Relaxed structures from a DFT study of SiMeCl3 adsorbed on hydroxylated monoclinic ZrO2(-111), with 4.5 bridging OH per nm²

They can include metastable forms and reference structures, such as a clean host or a free molecule. Learned potentials proposed many of the starting structures, and made any amorphous part.

A slab (CCl3H15O78SiZr36), relaxed in r2SCAN+rVV10 with the first 45 atoms held:
134
Lattice="11.9703 0 0 -4.9808 11.1149 0 0 0 31" pbc="T T F"
H 0.136 2.003 5.001
H 6.455 5.707 5.001
H 0.808 9.414 5
H 7.439 2.711 5.131
H 1.79 6.416 5.131
H -3.862 10.115 5.135
O -0.314 2.757 5.399
O 6.005 6.461 5.4
O 0.357 10.167 5.4
O 7.946 3.331 5.665
O 2.297 7.037 5.664
O -3.355 10.739 5.665
O 10.665 0.424 6.316
O 5.014 4.129 6.315
O -0.636 7.834 6.316
O 4.149 0.677 6.63
O 8.146 0.699 6.563
Zr 9.684 2.355 6.648
O -1.501 4.382 6.631
O 2.496 4.404 6.561
Zr 4.033 6.059 6.648
O -3.155 8.109 6.562
O 4.819 8.087 6.63
Zr -1.617 9.764 6.647
Zr 3.741 2.632 7.046
Zr -1.91 6.337 7.046
Zr 4.411 10.042 7.046
Zr 6.226 0.108 7.101
Zr 0.575 3.813 7.1
Zr 6.894 7.518 7.101
O 1.75 2.014 7.175
O 8.07 5.719 7.178
O 2.42 9.424 7.178
Zr 0.501 0.4 7.405
Zr 6.821 4.106 7.405
Zr 1.17 7.811 7.405
O 5.89 2.14 7.743
O 0.24 5.845 7.743
O 6.559 9.55 7.743
O -0.659 2.231 8.026
O 5.661 5.936 8.027
O 0.011 9.641 8.027
O 8.57 3.07 8.241
O 2.919 6.775 8.241
O -2.731 10.48 8.24
O 3.796 3.023 8.99
O -1.846 6.719 8.988
O 4.485 10.475 8.975
O 6.678 0.218 9.312
O 1.045 3.889 9.319
O 7.353 7.597 9.303
O 0.247 0.317 9.547
O 6.574 4.031 9.539
O 0.904 7.727 9.552
Zr 6.215 9.441 9.85
Zr 5.548 2.056 9.857
Zr -0.084 5.73 9.851
O 4.241 0.466 10.004
O -1.405 4.166 9.982
O 4.899 7.889 9.952
Zr -0.249 2.324 10.148
Zr 6.029 6.05 10.162
Zr 2.96 7.281 10.242
Zr 0.377 9.775 10.185
Zr 8.63 3.575 10.258
Zr -2.677 10.966 10.275
O 4.092 5.452 10.421
O -1.548 9.118 10.446
O 9.77 1.747 10.488
Zr 8.425 0.174 10.55
Zr 2.796 3.845 10.621
Zr -2.88 7.551 10.568
O 2.425 9.342 10.848
O 1.822 1.858 10.908
O 8.099 5.58 10.895
O 7.317 2.01 11.112
O 1.662 5.687 11.101
O -4.016 9.375 11.085
O 4.578 2.923 11.443
O 5.141 10.256 11.444
O -1.141 6.537 11.464
O -0.114 2.983 12.118
O 6.156 6.687 12.146
O 0.452 10.346 12.242
O 3.328 7.441 12.335
O 9.019 3.702 12.446
O -2.312 10.969 12.383
O 8.138 0.137 12.692
O 2.453 3.754 12.746
O -3.183 7.484 12.69
O 0.155 0.264 12.93
Zr 7.841 5.532 13.046
Zr 2.199 9.216 12.995
Zr 1.631 1.694 13.087
O 6.604 3.882 13.117
O 0.89 7.61 13.086
Zr -3.62 9.512 13.249
Zr 7.862 2.119 13.275
Zr 2.115 5.849 13.261
Zr 4.611 3.418 13.431
Zr -1.075 7.013 13.399
Zr 5.24 10.781 13.374
Zr -1.138 3.654 13.627
O 4.178 5.368 13.558
Zr 4.971 7.349 13.71
O 6.473 9.035 13.844
O 3.552 1.711 13.851
O 9.821 1.749 13.931
O 0.213 5.283 13.893
Zr -0.704 10.835 13.927
O -1.588 8.938 14.006
O 4 9.219 14.034
O -2.308 5.447 14.117
O 6.095 1.578 14.391
O 0.449 2.587 14.713
O 6.635 6.298 14.697
O 1.059 9.763 14.668
O -2.985 10.993 14.729
O 2.999 6.898 14.95
H 6.373 5.597 15.316
O 7.797 2.952 15.432
H 0.957 3.071 15.372
H 2.564 7.607 15.437
H 1.522 10.141 15.435
H -3.085 11.06 15.682
Si 6.495 1.889 16.017
H 8.59 2.804 15.959
Cl 4.926 3.769 15.994
Cl 8.037 0.21 16.212
Cl 4.546 0.366 16.493
C 6.534 2.2 17.878
H 7.19 3.055 18.068
H 5.546 2.441 18.259
H 6.921 1.33 18.404

A slab (CCl3H15O78SiZr36), relaxed in r2SCAN+rVV10 with the first 45 atoms held:
134
Lattice="11.9703 0 0 -4.9808 11.1149 0 0 0 31" pbc="T T F"
H 0.136 2.003 5.001
H 6.455 5.707 5.001
H 0.808 9.414 5
H 7.439 2.711 5.131
H 1.79 6.416 5.131
H -3.862 10.115 5.135
O -0.314 2.757 5.399
O 6.005 6.461 5.4
O 0.357 10.167 5.4
O 7.946 3.331 5.665
O 2.297 7.037 5.664
O -3.355 10.739 5.665
O 10.665 0.424 6.316
O 5.014 4.129 6.315
O -0.636 7.834 6.316
O 4.149 0.677 6.63
O 8.146 0.699 6.563
Zr 9.684 2.355 6.648
O -1.501 4.382 6.631
O 2.496 4.404 6.561
Zr 4.033 6.059 6.648
O -3.155 8.109 6.562
O 4.819 8.087 6.63
Zr -1.617 9.764 6.647
Zr 3.741 2.632 7.046
Zr -1.91 6.337 7.046
Zr 4.411 10.042 7.046
Zr 6.226 0.108 7.101
Zr 0.575 3.813 7.1
Zr 6.894 7.518 7.101
O 1.75 2.014 7.175
O 8.07 5.719 7.178
O 2.42 9.424 7.178
Zr 0.501 0.4 7.405
Zr 6.821 4.106 7.405
Zr 1.17 7.811 7.405
O 5.89 2.14 7.743
O 0.24 5.845 7.743
O 6.559 9.55 7.743
O -0.659 2.231 8.026
O 5.661 5.936 8.027
O 0.011 9.641 8.027
O 8.57 3.07 8.241
O 2.919 6.775 8.241
O -2.731 10.48 8.24
O 3.803 3.024 8.999
O -1.842 6.74 8.968
O 4.464 10.42 8.986
O 6.683 0.184 9.326
O 1.045 3.899 9.316
O 7.337 7.61 9.302
O 0.249 0.328 9.545
O 6.553 4.017 9.543
O 0.922 7.723 9.551
Zr -0.087 5.731 9.837
Zr 6.227 9.448 9.839
Zr 5.549 2.036 9.871
O 4.245 0.467 10.005
O -1.407 4.168 9.978
O 4.91 7.876 10.048
Zr -0.279 2.349 10.161
Zr 8.62 3.556 10.244
Zr 6.044 6.041 10.156
Zr 0.396 9.741 10.184
Zr 2.97 7.252 10.29
Zr -2.678 10.978 10.256
O 9.743 1.725 10.413
O 4.099 5.439 10.445
O -1.55 9.143 10.428
Zr -2.88 7.58 10.547
Zr 8.418 0.159 10.583
Zr 2.797 3.861 10.605
O 8.102 5.59 10.833
O 1.791 1.897 10.904
O 2.47 9.259 10.921
O 7.302 1.994 11.101
O 1.652 5.683 11.111
O -4 9.414 11.085
O -1.164 6.554 11.395
O 5.206 10.306 11.43
O 4.545 2.89 11.499
O -0.21 2.873 12.167
O 6.106 6.52 12.189
O 0.469 10.304 12.185
O 8.978 3.659 12.365
O -2.308 11.059 12.377
O 3.36 7.303 12.554
O -3.192 7.479 12.644
O 8.083 0.052 12.684
O 2.546 3.849 12.74
Zr 1.498 1.798 13.03
Zr 7.884 5.468 12.98
O 0.873 7.601 12.982
Zr 2.189 9.192 13.068
O 0.273 0.203 13.221
O 6.548 3.904 13.196
Zr 7.734 2.094 13.306
Zr 1.978 5.798 13.324
Zr -1.094 6.989 13.323
Zr -3.493 9.519 13.298
Zr 5.252 10.73 13.355
Zr 4.604 3.258 13.493
O 9.816 1.55 13.739
O 0.118 5.204 13.727
O 5.799 1.525 13.801
Zr -1.373 3.556 13.765
Zr 5.166 7.424 13.766
O -1.461 8.94 13.786
O 6.52 8.972 13.769
Zr -0.676 10.972 13.764
O 3.315 1.747 14.063
O -2.323 5.466 14.085
O 4.023 9.209 14.117
O 3.97 5.357 14.401
O 6.913 6.376 14.598
O 0.309 2.555 14.699
O 1.04 10.012 14.724
O 8.615 3.145 14.986
O -2.648 10.567 15.011
H 0.859 3.108 15.286
H 1.895 0.197 15.439
H 0.972 9.37 15.441
H 8.132 3.831 15.458
H 6.894 6.097 15.516
Cl 1.881 7.065 15.669
O 4.832 7.037 15.906
Si 3.989 5.483 16.137
Cl 2.408 3.887 16.293
Cl 5.621 4.007 16.258
H 4.49 7.729 16.48
C 3.815 5.782 17.996
H 2.904 6.335 18.223
H 4.677 6.338 18.374
H 3.768 4.828 18.517

A slab (CCl3H15O78SiZr36), relaxed in r2SCAN+rVV10 with the first 45 atoms held:
134
Lattice="11.9703 0 0 -4.9808 11.1149 0 0 0 31" pbc="T T F"
H 0.136 2.003 5.001
H 6.455 5.707 5.001
H 0.808 9.414 5
H 7.439 2.711 5.131
H 1.79 6.416 5.131
H -3.862 10.115 5.135
O -0.314 2.757 5.399
O 6.005 6.461 5.4
O 0.357 10.167 5.4
O 7.946 3.331 5.665
O 2.297 7.037 5.664
O -3.355 10.739 5.665
O 10.665 0.424 6.316
O 5.014 4.129 6.315
O -0.636 7.834 6.316
O 4.149 0.677 6.63
O 8.146 0.699 6.563
Zr 9.684 2.355 6.648
O -1.501 4.382 6.631
O 2.496 4.404 6.561
Zr 4.033 6.059 6.648
O -3.155 8.109 6.562
O 4.819 8.087 6.63
Zr -1.617 9.764 6.647
Zr 3.741 2.632 7.046
Zr -1.91 6.337 7.046
Zr 4.411 10.042 7.046
Zr 6.226 0.108 7.101
Zr 0.575 3.813 7.1
Zr 6.894 7.518 7.101
O 1.75 2.014 7.175
O 8.07 5.719 7.178
O 2.42 9.424 7.178
Zr 0.501 0.4 7.405
Zr 6.821 4.106 7.405
Zr 1.17 7.811 7.405
O 5.89 2.14 7.743
O 0.24 5.845 7.743
O 6.559 9.55 7.743
O -0.659 2.231 8.026
O 5.661 5.936 8.027
O 0.011 9.641 8.027
O 8.57 3.07 8.241
O 2.919 6.775 8.241
O -2.731 10.48 8.24
O 3.8 3.024 8.975
O -1.848 6.729 8.984
O 4.469 10.445 8.992
O 6.695 0.194 9.321
O 1.027 3.897 9.298
O 7.351 7.602 9.329
O 0.24 0.318 9.538
O 0.92 7.738 9.549
O 6.566 4.017 9.551
Zr 5.567 2.025 9.838
Zr -0.09 5.742 9.838
Zr 6.21 9.453 9.878
O 4.245 0.463 9.988
O -1.411 4.174 10.011
O 4.91 7.871 10
Zr -0.276 2.332 10.127
Zr 6.042 6.045 10.188
Zr 0.396 9.763 10.169
Zr -2.678 10.966 10.25
Zr 8.618 3.558 10.274
Zr 2.973 7.269 10.264
O 4.095 5.429 10.43
O -1.55 9.138 10.429
O 9.759 1.744 10.458
Zr 8.466 0.15 10.62
Zr 2.77 3.867 10.558
Zr -2.881 7.573 10.577
O 1.77 1.877 10.868
O 8.113 5.574 10.892
O 2.455 9.307 10.911
O 7.305 1.977 11.107
O 1.648 5.697 11.086
O -3.989 9.417 11.101
O 4.486 2.847 11.408
O -1.111 6.58 11.438
O 5.201 10.289 11.467
O -0.179 2.912 12.148
O 6.111 6.577 12.201
O 0.452 10.29 12.194
O 3.354 7.344 12.384
O -2.308 11.088 12.386
O 8.996 3.641 12.475
O 2.45 3.77 12.676
O -3.195 7.471 12.678
O 8.184 0.132 12.775
Zr 1.547 1.772 13.009
O 6.529 3.891 13.013
Zr 7.846 5.493 13.043
Zr 2.183 9.206 13.032
O 0.238 0.217 13.205
O 0.937 7.615 13.197
Zr 7.637 2.116 13.306
Zr 4.558 3.286 13.336
Zr 2.156 5.819 13.296
Zr -3.559 9.507 13.306
Zr -1.056 7.033 13.361
Zr 5.285 10.634 13.537
Zr -1.175 3.721 13.656
O 6.489 8.899 13.744
O 5.766 1.518 13.761
O 4.194 5.23 13.81
O 0.224 5.26 13.835
Zr 4.982 7.249 13.82
O -1.475 8.967 13.78
Zr -0.696 10.974 13.782
O 9.818 1.746 14.052
O 3.295 1.78 14.124
O -2.277 5.486 14.083
O 3.963 9.118 14.066
O 0.399 2.625 14.726
O 6.74 6.249 14.701
O 1.04 10.001 14.727
H 9.911 1.525 14.999
O 2.94 6.825 15.018
O -2.717 10.563 15.006
H 0.937 3.147 15.33
H 1.773 0.163 15.428
H 6.748 5.684 15.483
H 2.514 7.561 15.47
H 1.545 10.377 15.46
Cl 7.878 3.197 15.641
O 5.4 10.933 15.647
Cl 5.389 8.112 16.811
Si 5.029 10.168 16.978
Cl 2.986 10.316 17.368
H 7 10.613 18.337
C 5.925 10.738 18.481
H 10.697 0.681 18.654
H 5.622 10.174 19.363

A slab (CCl3H15O78SiZr36), relaxed in r2SCAN+rVV10 with the first 45 atoms held:
134
Lattice="11.9703 0 0 -4.9808 11.1149 0 0 0 31" pbc="T T F"
H 0.136 2.003 5.001
H 6.455 5.707 5.001
H 0.808 9.414 5
H 7.439 2.711 5.131
H 1.79 6.416 5.131
H -3.862 10.115 5.135
O -0.314 2.757 5.399
O 6.005 6.461 5.4
O 0.357 10.167 5.4
O 7.946 3.331 5.665
O 2.297 7.037 5.664
O -3.355 10.739 5.665
O 10.665 0.424 6.316
O 5.014 4.129 6.315
O -0.636 7.834 6.316
O 4.149 0.677 6.63
O 8.146 0.699 6.563
Zr 9.684 2.355 6.648
O -1.501 4.382 6.631
O 2.496 4.404 6.561
Zr 4.033 6.059 6.648
O -3.155 8.109 6.562
O 4.819 8.087 6.63
Zr -1.617 9.764 6.647
Zr 3.741 2.632 7.046
Zr -1.91 6.337 7.046
Zr 4.411 10.042 7.046
Zr 6.226 0.108 7.101
Zr 0.575 3.813 7.1
Zr 6.894 7.518 7.101
O 1.75 2.014 7.175
O 8.07 5.719 7.178
O 2.42 9.424 7.178
Zr 0.501 0.4 7.405
Zr 6.821 4.106 7.405
Zr 1.17 7.811 7.405
O 5.89 2.14 7.743
O 0.24 5.845 7.743
O 6.559 9.55 7.743
O -0.659 2.231 8.026
O 5.661 5.936 8.027
O 0.011 9.641 8.027
O 8.57 3.07 8.241
O 2.919 6.775 8.241
O -2.731 10.48 8.24
O 3.802 3.031 8.977
O -1.854 6.721 8.997
O 4.471 10.422 8.989
O 6.687 0.188 9.305
O 1.023 3.91 9.316
O 7.37 7.604 9.332
O 0.24 0.317 9.547
O 6.563 4.021 9.549
O 0.913 7.729 9.544
Zr 5.562 2.024 9.837
Zr 6.24 9.438 9.847
Zr -0.103 5.754 9.867
O 4.237 0.47 9.977
O -1.411 4.164 10.018
O 4.922 7.875 9.993
Zr -0.294 2.353 10.175
Zr 6.049 6.048 10.176
Zr 2.976 7.275 10.25
Zr 0.387 9.752 10.165
Zr 8.615 3.546 10.264
Zr -2.682 10.978 10.251
O 9.746 1.717 10.433
O 4.102 5.436 10.435
O -1.558 9.147 10.416
Zr 8.421 0.145 10.581
Zr 2.77 3.869 10.553
Zr -2.847 7.559 10.619
O 1.747 1.906 10.872
O 8.113 5.567 10.898
O 2.451 9.283 10.885
O 7.292 1.975 11.094
O 1.668 5.705 11.102
O -3.986 9.406 11.118
O 4.505 2.853 11.421
O 5.212 10.282 11.447
O -1.097 6.578 11.479
O 6.121 6.578 12.191
O 0.491 10.327 12.158
O -0.235 2.881 12.25
O 2.657 0.033 12.369
O 8.985 3.598 12.397
O 3.387 7.385 12.387
O 8.11 0.052 12.689
O 2.454 3.779 12.675
O -3.223 7.447 12.736
Zr 1.534 1.794 13.016
Zr 7.871 5.461 13.025
Zr 2.172 9.202 13.04
O 0.255 0.189 13.236
O 6.556 3.885 13.152
O 0.954 7.548 13.159
Zr 7.704 2.066 13.316
Zr 4.585 3.275 13.345
Zr 2.24 5.816 13.262
Zr -3.55 9.524 13.293
Zr 5.255 10.67 13.388
Zr -1.072 7.073 13.475
O -1.471 9.016 13.53
Zr -0.679 11.002 13.744
O 5.798 1.504 13.808
Zr -1.431 3.452 13.828
O 4.227 5.25 13.754
Zr 5.024 7.286 13.781
O 9.8 1.508 13.892
O 6.506 8.916 13.873
O -2.263 5.409 14.031
O 3.304 1.797 14.131
O 0.32 5.143 14.087
O 3.995 9.172 14.101
O 0.955 9.926 14.719
O 0.449 2.495 14.777
O 6.738 6.245 14.757
O 8.473 3.16 14.991
H 0.213 5.502 14.995
O 3.008 6.826 15.017
O -2.587 10.488 14.986
H 7.26 6.805 15.342
H 0.613 9.189 15.266
H 8.005 3.882 15.423
H 2.51 7.506 15.485
H 1.946 0.008 15.558
Cl -0.465 7.343 16.01
Si 0.679 2.725 16.346
H 2.302 4.576 16.367
H 3.075 2.987 16.566
C 2.215 3.598 16.848
Cl -0.994 3.824 16.886
Cl 0.57 0.924 17.34
H 2.235 3.746 17.929

A slab (H12O78Zr36), relaxed in r2SCAN+rVV10 with the first 45 atoms held:
126
Lattice="11.9703 0 0 -4.9808 11.1149 0 0 0 27" pbc="T T F"
H 0.136 2.003 5.001
H 6.455 5.707 5.001
H 0.808 9.414 5
H 7.439 2.711 5.131
H 1.79 6.416 5.131
H -3.862 10.115 5.135
O -0.314 2.757 5.399
O 6.005 6.461 5.4
O 0.357 10.167 5.4
O 7.946 3.331 5.665
O 2.297 7.037 5.664
O -3.355 10.739 5.665
O 10.665 0.424 6.316
O 5.014 4.129 6.315
O -0.636 7.834 6.316
O 4.149 0.677 6.63
O 8.146 0.699 6.563
Zr 9.684 2.355 6.648
O -1.501 4.382 6.631
O 2.496 4.404 6.561
Zr 4.033 6.059 6.648
O -3.155 8.109 6.562
O 4.819 8.087 6.63
Zr -1.617 9.764 6.647
Zr 3.741 2.632 7.046
Zr -1.91 6.337 7.046
Zr 4.411 10.042 7.046
Zr 6.226 0.108 7.101
Zr 0.575 3.813 7.1
Zr 6.894 7.518 7.101
O 1.75 2.014 7.175
O 8.07 5.719 7.178
O 2.42 9.424 7.178
Zr 0.501 0.4 7.405
Zr 6.821 4.106 7.405
Zr 1.17 7.811 7.405
O 5.89 2.14 7.743
O 0.24 5.845 7.743
O 6.559 9.55 7.743
O -0.659 2.231 8.026
O 5.661 5.936 8.027
O 0.011 9.641 8.027
O 8.57 3.07 8.241
O 2.919 6.775 8.241
O -2.731 10.48 8.24
O 3.793 2.999 8.992
O -1.846 6.731 8.983
O 4.461 10.437 8.992
O 6.697 0.192 9.331
O 1.034 3.894 9.31
O 7.345 7.605 9.316
O 0.242 0.317 9.542
O 6.56 4.015 9.547
O 0.926 7.738 9.557
Zr 5.567 2.02 9.84
Zr -0.087 5.736 9.842
Zr 6.212 9.455 9.871
O 4.248 0.467 10.018
O -1.407 4.179 9.994
O 4.905 7.869 10.018
Zr -0.28 2.332 10.148
Zr 6.031 6.048 10.159
Zr 0.403 9.765 10.178
Zr 8.619 3.572 10.25
Zr 2.967 7.254 10.271
Zr -2.681 10.966 10.263
O 9.74 1.745 10.425
O 4.079 5.423 10.407
O -1.542 9.139 10.429
Zr 8.486 0.144 10.639
Zr 2.769 3.855 10.586
Zr -2.878 7.573 10.565
O 1.761 1.873 10.894
O 8.08 5.598 10.874
O 2.464 9.301 10.939
O 7.298 1.981 11.121
O 1.634 5.68 11.108
O -3.981 9.398 11.094
O -1.119 6.576 11.444
O 4.553 2.895 11.452
O 5.212 10.289 11.45
O -0.276 2.82 12.172
O 6.07 6.502 12.197
O 0.477 10.283 12.21
O 8.949 3.701 12.363
O 3.31 7.303 12.396
O -2.3 11.068 12.394
O 2.412 3.737 12.693
O -3.206 7.458 12.676
O 8.279 0.143 12.834
Zr 1.475 1.762 13.044
Zr 7.819 5.515 13.029
Zr 2.177 9.175 13.051
O 0.26 0.125 13.162
Zr 7.661 2.128 13.278
Zr 2.091 5.77 13.337
O 0.925 7.597 13.264
Zr -3.524 9.481 13.306
Zr 4.543 3.235 13.396
O 6.568 3.902 13.424
Zr -1.077 6.984 13.377
Zr 5.333 10.489 13.566
Zr -1.33 3.661 13.716
O 0.159 5.221 13.838
O 4.155 5.184 13.824
Zr 4.93 7.171 13.797
O 6.503 8.815 13.777
O -1.458 8.938 13.767
Zr -0.697 10.962 13.794
O 5.776 1.492 13.866
O 3.276 1.752 14.125
O -2.367 5.481 14.129
O 3.954 9.037 14.119
O 9.17 2.474 14.549
O 0.192 2.435 14.696
O 6.678 6.295 14.769
O 1.053 9.981 14.77
O -2.677 10.527 15.016
H -0.258 1.653 15.096
O 2.947 6.773 15.053
O 10.431 0.335 15.32
H 1.571 10.56 15.338
H 9.839 1.099 15.448
H 6.532 5.574 15.389
H 1.847 0.121 15.483
H 2.505 7.526 15.46
